Relaxed structures: RuI3

In RuI3, one Ru atom in 6 was replaced by Co or Sn. All runs used one cell of 24 atoms, in which the atoms and the lattice relaxed.

Co substituting for Ru in RuI3 (P-31m), 1 in 6, spin-polarized, relaxed in r2SCAN+rVV10:
{"group": "R32", "cell": {"a": 11.753, "c": 19.652}, "sites": [["Co", "3b", 0, 0, 0.5], ["I", "18f", 0.0932, 0.2156, 0.756], ["I", "18f", 0.0995, 0.2101, 0.4244], ["I", "18f", 0.101, 0.2171, 0.0895], ["Ru", "6c", 0, 0, 0.1672], ["Ru", "9e", 0, 0.3302, 0.5]]}

Co substituting for Ru in RuI3 (P-31m), 1 in 6, spin-polarized, relaxed in rVV10 (doubtful):
{"group": "R32", "cell": {"a": 11.892, "c": 19.288}, "sites": [["Co", "3a", 0, 0, 0], ["I", "18f", 0.0978, 0.217, 0.2543], ["I", "18f", 0.1019, 0.2113, 0.9222], ["I", "18f", 0.1034, 0.2193, 0.5865], ["Ru", "6c", 0, 0, 0.3348], ["Ru", "9d", 0, 0.3282, 0]]}

Sn substituting for Ru in RuI3 (P-31m), 1 in 6, spin-polarized, relaxed in r2SCAN+rVV10:
{"group": "R32", "cell": {"a": 11.988, "c": 19.666}, "sites": [["I", "18f", 0.0922, 0.2143, 0.5884], ["I", "18f", 0.1004, 0.5364, 0.5858], ["I", "18f", 0.1035, 0.2142, 0.2591], ["Ru", "6c", 0, 0, 0.337], ["Ru", "9d", 0, 0.3385, 0], ["Sn", "3a", 0, 0, 0]]}

Sn substituting for Ru in RuI3 (P-31m), 1 in 6, spin-polarized, relaxed in rVV10:
{"group": "R32", "cell": {"a": 12.163, "c": 19.354}, "sites": [["I", "18f", 0.0943, 0.2151, 0.5861], ["I", "18f", 0.0957, 0.5346, 0.5828], ["I", "18f", 0.1079, 0.892, 0.257], ["Ru", "6c", 0, 0, 0.3369], ["Ru", "9d", 0, 0.3402, 0], ["Sn", "3a", 0, 0, 0]]}
